Relaxed surfaces of HgF2 (P42/mnm)

Miller indices refer to the conventional cell with roughly a = 4.9 Å, c = 3.9 Å. A slab's termination, or an adsorbate's site, needn't be the most stable one. Unless it was free, the lattice is the bulk crystal's, which may come from another functional.

A (001) slab (16 F and 8 Hg atoms), relaxed in r2SCAN+rVV10:
24
Lattice="4.9174 0 0 0 4.9174 0 0 0 28.2947" pbc="T T F"
F 1.403 1.403 7.013
F 3.514 3.514 7.013
Hg 0 0 7.066
Hg 2.459 2.459 9.041
F 3.917 1 9.096
F 1 3.917 9.096
Hg 0 0 11.123
F 1.473 1.473 11.1
F 3.445 3.445 11.1
F 3.934 0.983 13.142
Hg 2.459 2.459 13.124
F 0.983 3.934 13.142
Hg 0 0 15.17
F 1.476 1.476 15.153
F 3.442 3.442 15.153
F 3.932 0.986 17.195
Hg 2.459 2.459 17.171
F 0.986 3.932 17.195
F 1.458 1.458 19.198
F 3.459 3.459 19.198
Hg 0 0 19.254
Hg 2.459 2.459 21.229
F 3.862 1.056 21.282
F 1.056 3.862 21.282

A (112) slab (24 F and 12 Hg atoms), relaxed in r2SCAN+rVV10:
36
Lattice="6.9543 0 0 0 8.0447 0 0 0 24.9827" pbc="T T F"
F 0 3.324 7.063
Hg 0 1.735 8.229
F 2.013 5.604 8.345
F 4.941 5.604 8.345
Hg 0 5.479 8.372
F 3.477 0.994 8.753
F 0 0.001 9.198
Hg 3.477 3.345 9.657
Hg 3.477 7.205 9.654
F 1.417 3.152 9.767
F 5.537 3.152 9.767
F 3.477 5.472 10.808
F 0 5.663 10.798
F 2.066 8.004 11.615
F 4.888 8.004 11.615
Hg 0 3.871 11.804
Hg 0 7.849 11.769
F 3.477 3.038 12.174
F 0 2.089 12.809
Hg 3.477 1.256 13.179
Hg 3.477 5.323 13.214
F 1.411 5.167 13.367
F 5.543 5.167 13.367
F 3.477 7.508 14.185
F 0 7.699 14.175
F 2.06 1.975 15.216
F 4.894 1.975 15.216
Hg 0 1.782 15.326
Hg 0 5.966 15.328
F 3.477 5.126 15.784
F 0 4.132 16.23
F 1.464 7.568 16.638
F 5.49 7.568 16.638
Hg 3.477 7.693 16.611
Hg 3.477 3.391 16.753
F 3.477 1.803 17.92

A (001) slab (32 F and 16 Hg atoms), relaxed in r2SCAN+rVV10:
48
Lattice="4.9174 0 0 0 9.8348 0 0 0 30.3168" pbc="T T F"
F 1.486 3.606 7.218
F 3.431 6.229 7.218
Hg 0 4.917 7.252
F 1.162 0.676 9.135
Hg 2.513 2.157 9.127
F 3.959 3.583 9.112
F 0.959 6.251 9.112
Hg 2.404 7.677 9.127
F 3.755 9.159 9.135
F 1.446 3.453 11.002
F 3.472 6.382 11.002
Hg 0 4.917 11.058
Hg 0 0 11.215
F 3.566 1.591 11.305
F 1.351 8.244 11.305
F 1.035 1.078 13.146
F 3.882 8.757 13.146
Hg 2.386 2.678 13.16
F 3.76 4.254 13.163
F 1.157 5.581 13.163
Hg 2.531 7.157 13.16
F 3.558 1.593 15.042
F 1.36 8.242 15.042
Hg 0 0 15.07
Hg 0 4.917 15.247
F 1.36 3.324 15.275
F 3.558 6.51 15.275
F 1.157 0.664 17.154
Hg 2.531 2.24 17.157
F 3.882 3.839 17.171
F 1.035 5.996 17.171
Hg 2.386 7.595 17.157
F 3.76 9.171 17.154
F 1.351 3.327 19.012
F 3.566 6.508 19.012
Hg 0 4.917 19.102
Hg 0 0 19.259
F 3.472 1.465 19.315
F 1.446 8.37 19.315
F 0.959 1.334 21.204
Hg 2.404 2.76 21.19
F 3.755 4.242 21.182
F 1.162 5.593 21.182
Hg 2.513 7.075 21.19
F 3.959 8.501 21.204
Hg 0 0 23.064
F 3.431 1.311 23.099
F 1.486 8.524 23.099

A (100) slab (12 F and 6 Hg atoms), relaxed in r2SCAN+rVV10:
18
Lattice="4.0442 0 0 0 4.9174 0 0 0 29.3911" pbc="T T F"
F 0 1.556 7.342
Hg 0 0.029 8.546
F 2.022 0.768 9.844
F 0 3.369 9.802
Hg 2.022 2.452 11.034
F 0 1.652 12.18
F 2.022 4.057 12.351
Hg 0 0.011 13.473
F 2.022 0.857 14.588
F 0 3.316 14.803
Hg 2.022 2.47 15.918
F 0 1.598 17.04
F 2.022 4.11 17.211
Hg 0 4.911 18.357
F 0 3.227 19.547
F 2.022 0.91 19.589
Hg 2.022 2.488 20.845
F 2.022 4.015 22.049

A (101) slab (28 F and 14 Hg atoms), relaxed in r2SCAN+rVV10 with the first 10 atoms held:
42
Lattice="4.9174 0 0 0 6.3668 0 0 0 34.7598" pbc="T T F"
F 1.479 0.198 15.196
F 0.98 3.381 15.196
F 3.937 1.867 16.441
F 3.439 5.051 16.441
Hg 2.459 0.725 17.38
Hg 0 3.909 17.38
F 1.479 2.767 18.319
F 0.98 5.95 18.319
F 3.439 1.253 19.564
F 3.937 4.436 19.564
F 3.234 2.12 7.394
F 4.142 5.303 7.394
Hg 4.723 1.188 8.336
Hg 2.653 4.371 8.336
F 1.359 0.264 9.236
F 1.1 3.448 9.236
F 3.683 2.724 10.225
F 3.693 5.907 10.225
Hg 2.418 1.433 11.225
Hg 0.041 4.616 11.225
F 1.25 0.114 12.301
F 1.209 3.298 12.301
F 3.494 2.382 13.271
F 3.882 5.565 13.271
Hg 0.035 1.297 14.226
Hg 2.424 4.481 14.226
Hg 4.883 0.153 20.534
Hg 2.493 3.337 20.534
F 1.036 2.252 21.489
F 1.423 5.435 21.489
F 3.668 1.336 22.459
F 3.709 4.519 22.459
Hg 2.499 0.018 23.535
Hg 4.877 3.201 23.535
F 1.225 1.91 24.535
F 1.234 5.093 24.535
F 3.558 1.186 25.524
F 3.818 4.369 25.524
Hg 0.194 0.263 26.424
Hg 2.264 3.446 26.424
F 0.775 2.514 27.366
F 1.684 5.698 27.366
